Relaxed structures: FrSbO3

One point defect at a time was put into FrSbO3: O vacancy; Sb vacancy; Fr vacancy. The perfect cell has 30 atoms. Its lattice was held, and the atoms relaxed.

FrSbO3 (P-1), relaxed in HSE06:
{"group": "P-1", "cell": {"a": 5.384, "b": 5.384, "c": 10.09, "alpha": 74.53, "beta": 74.53, "gamma": 60.0}, "sites": [["Fr", "2i", 0.103, 0.1029, 0.6911], ["O", "2i", 0.0395, 0.6411, 0.8826], ["O", "2i", 0.3588, 0.5633, 0.1175], ["O", "2i", 0.4367, 0.0396, 0.8825], ["Sb", "2i", 0.3334, 0.3333, 0.0001]]}

FrSbO3 (started in P-1), relaxed in PBEsol:
{"group": "R-3", "cell": {"a": 5.415, "c": 27.187}, "sites": [["Fr", "6c", 0, 0, 0.1077], ["O", "18f", 0.0001, 0.3989, 0.9577], ["Sb", "6c", 0, 0, 0.3334]]}

FrSbO3 (started in P-1), relaxed in r2SCAN:
{"group": "R-3", "cell": {"a": 5.397, "c": 27.428}, "sites": [["Fr", "6c", 0, 0, 0.1084], ["O", "18f", 0.0001, 0.3983, 0.9585], ["Sb", "6c", 0, 0, 0.3334]]}

FrSbO3 (P-1), relaxed in r2SCAN+D3(BJ)-ATM (doubtful: it relaxed to a cell whose proportions differ from the given one's by over 8%):
{"group": "P-1", "cell": {"a": 5.392, "b": 5.392, "c": 9.289, "alpha": 73.13, "beta": 90.0, "gamma": 60.0}, "sites": [["Fr", "2i", 0.1128, 0.7743, 0.3385], ["O", "2i", 0.0432, 0.5147, 0.1301], ["O", "2i", 0.3553, 0.6879, 0.8699], ["O", "2i", 0.4422, 0.913, 0.1301], ["Sb", "2i", 0.3333, 0.3333, 0.0001]]}

A neutral O vacancy in FrSbO3 (P-1), 30-atom cell, relaxed in HSE06:
29
Lattice="0 -9.3254 0 8.076 -4.6627 0 -2.692 1.5542 9.599" pbc="T T T"
Sb 2.692 -7.824 0.074
Sb -0.013 -3.124 0.192
Sb 5.353 -6.168 0.307
O 6.94 -12.23 0.793
O 4.349 -11.413 0.946
O 1.755 -2.951 1.104
O 2.173 -9.431 1.175
O 7.516 -9.45 1.176
O 1.546 -6.622 1.188
O 4.214 -7.55 1.323
O 7.114 -6.704 1.503
Fr 2.935 -4.756 2.825
Fr 0.014 -9.128 2.938
Fr 5.336 -9.509 2.956
Fr 2.607 -7.288 6.656
Fr 0.049 -3.311 6.654
Fr 5.422 -3.169 6.651
O 3.839 -9.366 8.235
O 3.056 -2.949 8.19
O 0.993 -1.078 8.185
O -1.581 -5.898 8.448
O 0.526 -7.78 8.5
O 1.077 -5.027 8.619
O -2.078 -3.029 8.555
O -1.751 -0.238 8.622
O 3.725 -5.832 8.753
Sb 2.726 -10.671 9.111
Sb -2.648 -4.646 9.536
Sb -0.04 -0.042 9.553

A neutral O vacancy in FrSbO3 (P-1), 30-atom cell, relaxed in r2SCAN (doubtful: this method may have relaxed the cell to another structure than the given one):
29
Lattice="0 -9.3485 0 8.096 -4.6742 0 -2.6987 1.5581 9.1427" pbc="T T T"
Sb 2.691 -7.777 0.022
Sb 2.689 -1.578 0.013
Sb 8.065 -10.91 0.054
Sb 8.061 -7.787 0.06
O 7.01 -12.235 1.133
O 4.287 -11.364 1.155
O 2.231 -9.356 1.189
O 7.493 -9.354 1.189
O 4.278 -7.354 1.175
O 1.6 -6.533 1.184
O 7.017 -6.477 1.159
O 1.609 -2.826 1.174
Fr 3.02 -4.673 2.793
Fr 5.273 -9.359 2.934
Fr 0.117 -9.348 3.003
Fr 5.573 -12.456 6.129
Fr 2.677 -7.761 6.196
Fr -0.058 -3.137 6.155
O 3.258 -3.109 7.755
O 1.044 -1.221 7.945
O 3.744 -9.623 8.041
O 0.53 -7.791 8.033
O 1.045 -5.012 7.966
O -1.651 -5.932 8.056
O 3.736 -5.933 8.067
O -2.172 -3.114 8.071
O -1.659 -0.296 8.06
Sb 2.703 -1.633 9.043
Sb 2.693 -4.581 9.084

A neutral O vacancy in FrSbO3 (P-1), 30-atom cell, relaxed in r2SCAN+D3(BJ)-ATM (doubtful: it relaxed to a cell whose proportions differ from the given one's by over 8%):
29
Lattice="0 -9.3395 0 8.0882 -4.6697 0 -2.6961 1.5566 8.7523" pbc="T T T"
Sb 2.702 -7.823 0.087
Sb -0.023 -3.131 0.196
Sb 5.369 -6.148 0.29
O 6.95 -12.278 0.799
O 4.352 -11.453 0.968
O 1.746 -2.948 1.123
O 7.501 -9.466 1.182
O 2.205 -9.441 1.203
O 1.538 -6.63 1.211
O 4.218 -7.519 1.339
O 7.111 -6.713 1.51
Fr 3.017 -4.722 2.78
Fr 5.295 -9.508 2.96
Fr 0.03 -9.153 2.951
Fr 2.618 -7.346 5.824
Fr 0.048 -3.316 5.781
Fr 5.439 -3.168 5.838
O 3.044 -2.983 7.319
O 0.994 -1.076 7.334
O 3.846 -9.411 7.384
O -1.573 -5.899 7.602
O 0.524 -7.785 7.658
O -2.087 -3.035 7.706
O 1.084 -5.023 7.768
O -1.757 -0.231 7.782
O 3.733 -5.828 7.89
Sb 2.725 -10.719 8.272
Sb -2.66 -4.658 8.699
Sb -0.04 -0.04 8.717

A neutral Sb vacancy in FrSbO3 (P-1), 30-atom cell, spin-polarized, relaxed in HSE06:
29
Lattice="0 -9.3254 0 8.076 -4.6627 0 -2.692 1.5542 9.599" pbc="T T T"
Sb 5.295 -6.207 0.061
Sb 5.412 -3.128 0.108
O 2.111 -9.332 1.006
O 7.627 -9.36 1.101
O 4.238 -7.517 1.083
O 1.629 -6.571 1.063
O 7.033 -12.137 1.189
O 4.344 -11.134 1.174
O 4.792 -4.671 1.238
O 1.821 -2.717 1.249
O 6.768 -6.458 1.393
Fr 5.609 -9.2 2.893
Fr 0.178 -9.292 2.985
Fr 2.496 -4.803 2.985
Fr 2.903 -7.883 6.627
Fr 5.19 -3.101 6.613
Fr -0.179 -2.981 6.691
O -1.386 -0.232 8.234
O 0.602 -7.782 8.381
O -1.647 -5.942 8.396
O 3.574 -5.84 8.395
O 1.049 -4.922 8.435
O -2.271 -3.176 8.396
O 3.742 -9.711 8.505
O 1.125 -1.315 8.545
O 3.266 -3.129 8.607
Sb -0.032 -6.231 9.495
Sb 0.089 -9.308 9.563
Sb 5.381 -9.318 9.573

A neutral Fr vacancy in FrSbO3 (P-1), 30-atom cell, spin-polarized, relaxed in r2SCAN+D3(BJ)-ATM (doubtful: it relaxed to a cell whose proportions differ from the given one's by over 8%):
29
Lattice="0 -9.3395 0 8.0882 -4.6697 0 -2.6961 1.5566 8.7523" pbc="T T T"
Sb 2.824 -7.857 0.027
O 1.617 -6.524 0.987
O 6.976 -12.105 1.113
O 4.309 -11.225 1.082
O 7.051 -6.471 1.124
O 4.85 -4.662 1.119
O 1.632 -2.832 1.126
O 2.186 -9.351 1.15
O 7.545 -9.295 1.169
O 4.358 -7.45 1.197
Fr 5.36 -9.51 3.029
Fr -0.092 -9.277 3.01
Fr 2.779 -4.627 2.98
Fr 2.711 -7.729 5.724
Fr -0.005 -3.143 5.772
O 3.719 -9.604 7.579
O 0.616 -7.809 7.621
O 1.093 -5.016 7.628
O -2.185 -3.11 7.607
O 3.246 -3.12 7.578
O 1.049 -1.278 7.569
O -1.629 -0.289 7.597
O 3.73 -5.993 7.674
O -1.612 -5.916 7.776
Sb 5.267 -9.262 8.744
Sb 2.734 -4.647 8.743
Sb 2.675 -1.58 8.685
Sb -2.691 -1.511 8.74
Sb -0.015 -0.029 8.717
